Relaxed surfaces of PtSc4Sb4 (P-43m)

Miller indices refer to the conventional cell with roughly a = 6.0 Å. A slab's termination, or an adsorbate's site, needn't be the most stable one. Unless it was free, the lattice is the bulk crystal's, which may come from another functional.

A (100) slab (3 Pt, 12 Sb and 12 Sc atoms), relaxed in r2SCAN:
27
Lattice="6.0661 0 0 0 6.0661 0 0 0 30.1738" pbc="T T F"
Sb 1.52 1.52 7.347
Sb 4.546 4.546 7.347
Sc 4.45 1.616 7.62
Sc 1.616 4.45 7.62
Pt 0 0 9.043
Sc 1.58 1.58 10.563
Sb 4.51 1.556 10.612
Sb 1.556 4.51 10.612
Sc 4.486 4.486 10.563
Sb 1.551 1.551 13.512
Sc 4.487 1.579 13.539
Sc 1.579 4.487 13.539
Sb 4.515 4.515 13.512
Pt 0 0 15.087
Sc 1.579 1.579 16.635
Sc 4.487 4.487 16.635
Sb 4.515 1.551 16.662
Sb 1.551 4.515 16.662
Sb 1.556 1.556 19.561
Sc 4.486 1.58 19.611
Sc 1.58 4.486 19.611
Sb 4.51 4.51 19.561
Pt 0 0 21.13
Sc 1.616 1.616 22.554
Sc 4.45 4.45 22.554
Sb 4.546 1.52 22.826
Sb 1.52 4.546 22.826

A (310) slab (6 Pt, 24 Sb and 24 Sc atoms), relaxed in r2SCAN with the first 22 atoms held:
54
Lattice="6.0661 0 0 0 19.1826 0 0 0 28.4652" pbc="T T F"
Sc 4.495 1.85 12.28
Sb 1.558 1.865 12.288
Sb 1.558 11.562 12.341
Sc 4.495 11.578 12.349
Sb 4.508 18.25 13.221
Sc 1.571 18.258 13.205
Pt 0 3.837 13.273
Sc 1.571 8.598 13.342
Sb 4.508 8.606 13.326
Sb 1.558 15.293 14.206
Sc 4.495 15.277 14.198
Sb 1.558 5.808 14.259
Sc 4.495 5.823 14.267
Sc 1.571 12.503 15.123
Sb 4.508 12.495 15.139
Sb 4.508 2.851 15.244
Pt 0 17.264 15.192
Sc 1.571 2.843 15.26
Sb 1.558 9.539 16.124
Sc 4.495 9.523 16.117
Sb 1.558 0.053 16.177
Sc 4.495 0.069 16.185
Sb 4.747 16.225 7.475
Sc 1.847 16.069 7.776
Sb 1.591 13.203 8.272
Sc 4.525 13.307 8.574
Sb 4.582 10.464 9.289
Sc 1.664 10.574 9.503
Pt 0.142 15.166 9.536
Sb 1.53 7.581 10.246
Sc 4.513 17.069 10.428
Sb 1.554 17.379 10.385
Sc 4.465 7.603 10.511
Sb 4.562 4.722 11.175
Sc 1.626 4.89 11.42
Pt 0.018 9.57 11.375
Sc 1.673 14.327 11.483
Sb 4.564 14.302 11.469
Sc 1.673 6.774 16.982
Sb 4.564 6.799 16.996
Sc 1.626 16.211 17.045
Pt 0.018 11.531 17.09
Sb 4.562 16.379 17.29
Sc 4.513 4.032 18.037
Sc 4.465 13.498 17.955
Sb 1.554 3.721 18.08
Sb 1.53 13.519 18.219
Pt 0.142 5.935 18.929
Sc 1.664 10.527 18.962
Sb 4.582 10.637 19.176
Sc 4.525 7.794 19.891
Sb 1.591 7.898 20.194
Sc 1.847 5.032 20.689
Sb 4.747 4.876 20.99

A (210) slab (4 Pt, 16 Sb and 16 Sc atoms), relaxed in r2SCAN with the first 18 atoms held:
36
Lattice="6.0661 0 0 0 13.5642 0 0 0 27.2534" pbc="T T F"
Sb 1.558 3.335 11.573
Sc 4.495 3.318 11.568
Sb 4.508 10.154 11.648
Sc 1.571 10.149 11.665
Pt 0 5.426 12.27
Sc 1.571 0.702 12.876
Sb 4.508 0.697 12.893
Sb 1.558 7.516 12.967
Sc 4.495 7.533 12.973
Sb 1.558 11.474 14.286
Sc 4.495 11.457 14.281
Sc 1.571 4.723 14.378
Sb 4.508 4.729 14.361
Pt 0 0 14.983
Sc 1.571 8.841 15.588
Sb 4.508 8.835 15.605
Sb 1.558 2.091 15.68
Sc 4.495 2.107 15.686
Sb 4.699 11.483 7.431
Sc 1.81 11.369 7.763
Sb 1.554 8.593 8.684
Sc 4.486 8.734 8.952
Pt 0.089 10.731 9.611
Sb 4.574 6.002 10.071
Sb 1.51 13.031 10.177
Sc 1.647 6.164 10.294
Sc 4.47 12.745 10.252
Sc 4.47 6.245 17.001
Sc 1.647 12.826 16.959
Sb 1.51 5.959 17.076
Sb 4.574 12.987 17.182
Pt 0.089 8.259 17.643
Sc 4.486 10.255 18.302
Sb 1.554 10.397 18.569
Sc 1.81 7.621 19.49
Sb 4.699 7.507 19.822

A (110) slab (3 Pt, 12 Sb and 12 Sc atoms), relaxed in r2SCAN:
27
Lattice="6.0661 0 0 0 8.5787 0 0 0 27.9216" pbc="T T F"
Sb 4.682 0 7.483
Sc 1.759 0 7.813
Sb 1.499 2.317 9.55
Sb 1.499 6.262 9.55
Sc 4.429 2.05 9.745
Sc 4.429 6.529 9.745
Pt 0.072 0 9.824
Sc 1.526 4.289 11.684
Sb 4.48 4.289 11.692
Sc 1.606 0 11.954
Sb 4.502 0 11.952
Sb 1.513 2.109 13.961
Sc 4.433 2.111 13.961
Pt 6 4.289 13.961
Sb 1.513 6.47 13.961
Sc 4.433 6.467 13.961
Sc 1.606 0 15.967
Sb 4.502 0 15.97
Sc 1.526 4.289 16.238
Sb 4.48 4.289 16.23
Pt 0.072 0 18.098
Sc 4.429 2.05 18.177
Sc 4.429 6.529 18.177
Sb 1.499 2.317 18.372
Sb 1.499 6.262 18.372
Sc 1.759 0 20.109
Sb 4.682 0 20.439

A (320) slab (7 Pt, 28 Sb and 28 Sc atoms), relaxed in r2SCAN with the first 35 atoms held:
63
Lattice="6.0661 0 0 0 21.8715 0 0 0 29.3512" pbc="T T F"
Sb 1.558 8.891 11.743
Sc 4.495 8.908 11.746
Sc 1.571 19.753 11.807
Sb 4.508 19.757 11.789
Sc 1.571 2.118 12.497
Sb 4.508 2.115 12.515
Sb 1.558 12.981 12.561
Sc 4.495 12.964 12.558
Pt 0 15.142 12.993
Sb 1.558 17.303 13.425
Sc 4.495 17.32 13.429
Sc 1.571 6.294 13.489
Sb 4.508 6.298 13.472
Sc 1.571 10.53 14.18
Sb 4.508 10.527 14.197
Sb 1.558 21.393 14.243
Sc 4.495 21.376 14.24
Pt 0 1.682 14.676
Sb 1.558 3.843 15.108
Sc 4.495 3.861 15.111
Sc 1.571 14.706 15.171
Sb 4.508 14.71 15.154
Sb 1.558 7.934 15.926
Sc 4.495 7.916 15.922
Sc 1.571 18.942 15.862
Sb 4.508 18.939 15.88
Pt 0 10.095 16.358
Sb 4.508 1.25 16.836
Sb 1.558 12.255 16.79
Sc 4.495 12.273 16.794
Sc 1.571 1.247 16.854
Sc 1.571 5.483 17.545
Sb 4.508 5.479 17.562
Sb 1.558 16.346 17.608
Sc 4.495 16.328 17.605
Sb 4.701 20.553 7.439
Sc 1.81 20.487 7.785
Sb 1.553 17.849 9.049
Sb 4.671 7.249 9.097
Sc 4.486 18.019 9.294
Sc 1.762 7.098 9.455
Pt 0.086 20.087 9.698
Sb 1.518 0.56 9.972
Sc 4.476 0.296 10.08
Sb 4.574 15.437 10.738
Sb 1.49 4.497 10.756
Sc 1.646 15.634 10.942
Sc 4.423 4.682 10.962
Pt 6.058 6.721 11.366
Pt 6.058 18.515 17.985
Sc 1.646 9.603 18.409
Sc 4.423 20.554 18.389
Sb 4.574 9.8 18.613
Sb 1.49 20.739 18.595
Sc 4.476 3.069 19.271
Sb 1.518 2.805 19.379
Pt 0.086 5.149 19.653
Sc 1.762 18.138 19.896
Sc 4.486 7.218 20.057
Sb 1.553 7.388 20.302
Sb 4.671 17.988 20.255
Sc 1.81 4.75 21.566
Sb 4.701 4.683 21.912
